Relaxed crystal structures

Hf2In2N (P63/mmc), relaxed in r2SCAN:
{"group": "P6_3/mmc", "cell": {"a": 3.255, "c": 20.351}, "sites": [["N", "2a", 0, 0, 0], ["Hf", "4f", "1/3", "2/3", 0.0608], ["In", "4f", "2/3", "1/3", 0.1804]]}

CaHf2N2 (R-3m), relaxed in r2SCAN:
{"group": "R-3m", "cell": {"a": 3.264, "c": 49.661}, "sites": [["Hf", "6c", 0, 0, 0.3079], ["Hf", "6c", 0, 0, 0.4106], ["N", "6c", 0, 0, 0.0521], ["N", "6c", 0, 0, 0.231], ["Ca", "6c", 0, 0, 0.1319]]}

YbHf2N2 (R-3m), relaxed in r2SCAN:
{"group": "R-3m", "cell": {"a": 3.257, "c": 49.037}, "sites": [["Hf", "6c", 0, 0, 0.3075], ["Hf", "6c", 0, 0, 0.4115], ["N", "6c", 0, 0, 0.0526], ["N", "6c", 0, 0, 0.2293], ["Yb", "6c", 0, 0, 0.133]]}

MgHf2N2 (R-3m), relaxed in r2SCAN:
{"group": "R-3m", "cell": {"a": 3.189, "c": 46.557}, "sites": [["Hf", "6c", 0, 0, 0.3061], ["Hf", "6c", 0, 0, 0.4169], ["N", "6c", 0, 0, 0.0566], ["N", "6c", 0, 0, 0.2226], ["Mg", "6c", 0, 0, 0.1378]]}

MgHf2N2 (P-3m1), relaxed in r2SCAN:
{"group": "P-3m1", "cell": {"a": 3.191, "c": 15.718}, "sites": [["Hf", "2d", "2/3", "1/3", 0.0807], ["N", "2c", 0, 0, 0.1673], ["Hf", "2d", "1/3", "2/3", 0.2466], ["N", "2d", "2/3", "1/3", 0.3286], ["Mg", "2c", 0, 0, 0.4058]]}

Lu2Hf2N (P-3m1), relaxed in r2SCAN:
{"group": "P-3m1", "cell": {"a": 3.279, "c": 10.857}, "sites": [["N", "1a", 0, 0, 0], ["Hf", "2d", "1/3", "2/3", 0.1157], ["Lu", "2d", "2/3", "1/3", 0.367]]}

CaHf2N2 (P3m1), relaxed in r2SCAN:
{"group": "P3m1", "cell": {"a": 3.246, "c": 8.353}, "sites": [["Hf", "1c", "2/3", "1/3", 0], ["N", "1a", 0, 0, 0.1552], ["Hf", "1b", "1/3", "2/3", 0.3038], ["N", "1c", "2/3", "1/3", 0.4542], ["Ca", "1a", 0, 0, 0.629]]}

CaHf2N2 (C2/m), relaxed in r2SCAN:
{"group": "C2/m", "cell": {"a": 17.318, "b": 3.254, "c": 10.894, "beta": 99.71}, "sites": [["Ca", "4i", 0.1261, 0, 0.1292], ["Ca", "4i", 0.4509, 0, 0.1313], ["Hf", "4i", 0.7882, 0, 0.1268], ["Hf", "4i", 0.0323, 0, 0.3732], ["Hf", "4i", 0.7122, 0, 0.3777], ["Hf", "4i", 0.3685, 0, 0.3742], ["N", "4i", 0.6759, 0, -0.0057], ["N", "4i", 0.5858, 0, 0.2944], ["N", "4i", 0.2508, 0, 0.2518], ["N", "4i", 0.9078, 0, 0.2624]]}

Hf2Zn2N (P-1), relaxed in r2SCAN:
{"group": "P-1", "cell": {"a": 5.519, "b": 5.531, "c": 8.899, "alpha": 84.24, "beta": 101.73, "gamma": 119.95}, "sites": [["Hf", "2i", 0.1187, -0.0032, 0.3568], ["Hf", "2i", 0.4541, 0.667, 0.3656], ["Hf", "2i", 0.7838, 0.3349, 0.3392], ["N", "1f", 0.5, 0, 0.5], ["N", "2i", 0.1584, 0.3339, 0.4999], ["Zn", "2i", 0.3206, 0.3579, 0.1049], ["Zn", "2i", 0.6772, 0.9272, 0.1047], ["Zn", "2i", 0.1083, 0.7131, 0.104]]}

Hf2Ag2N (R-3m), relaxed in r2SCAN:
{"group": "R-3m", "cell": {"a": 3.196, "c": 28.016}, "sites": [["N", "3a", 0, 0, 0], ["Hf", "6c", 0, 0, 0.3782], ["Ag", "6c", 0, 0, 0.2062]]}

Hf2In2N (P-6m2), relaxed in r2SCAN:
{"group": "P-6m2", "cell": {"a": 3.241, "c": 20.614}, "sites": [["Hf", "2g", 0, 0, 0.3815], ["Hf", "2h", "1/3", "2/3", 0.2612], ["In", "1a", 0, 0, 0], ["In", "1d", "1/3", "2/3", 0.5], ["In", "2g", 0, 0, 0.1418], ["N", "2i", "2/3", "1/3", 0.3215]]}

Hf2In2N (R-3m), relaxed in r2SCAN:
{"group": "R-3m", "cell": {"a": 3.223, "c": 62.1}, "sites": [["Hf", "3a", 0, 0, 0], ["Hf", "3b", 0, 0, 0.5], ["Hf", "6c", 0, 0, 0.2916], ["N", "6c", 0, 0, 0.354], ["In", "6c", 0, 0, 0.081], ["In", "6c", 0, 0, 0.1268]]}

Hf2In2N (R-3m), relaxed in r2SCAN:
{"group": "R-3m", "cell": {"a": 3.235, "c": 93.059}, "sites": [["N", "3a", 0, 0, 0], ["N", "6c", 0, 0, 0.0794], ["Hf", "6c", 0, 0, 0.3468], ["Hf", "6c", 0, 0, 0.3993], ["Hf", "6c", 0, 0, 0.2406], ["In", "6c", 0, 0, 0.2936], ["In", "6c", 0, 0, 0.4526], ["In", "6c", 0, 0, 0.4841]]}

Hf2In2N (P-3m1), relaxed in r2SCAN:
{"group": "P-3m1", "cell": {"a": 3.242, "c": 30.555}, "sites": [["Hf", "2d", "1/3", "2/3", 0.0408], ["Hf", "2d", "1/3", "2/3", 0.2006], ["Hf", "2d", "1/3", "2/3", 0.7178], ["In", "2d", "1/3", "2/3", 0.3619], ["In", "2d", "1/3", "2/3", 0.4576], ["In", "2d", "1/3", "2/3", 0.8792], ["N", "1a", 0, 0, 0], ["N", "2c", 0, 0, 0.2414]]}
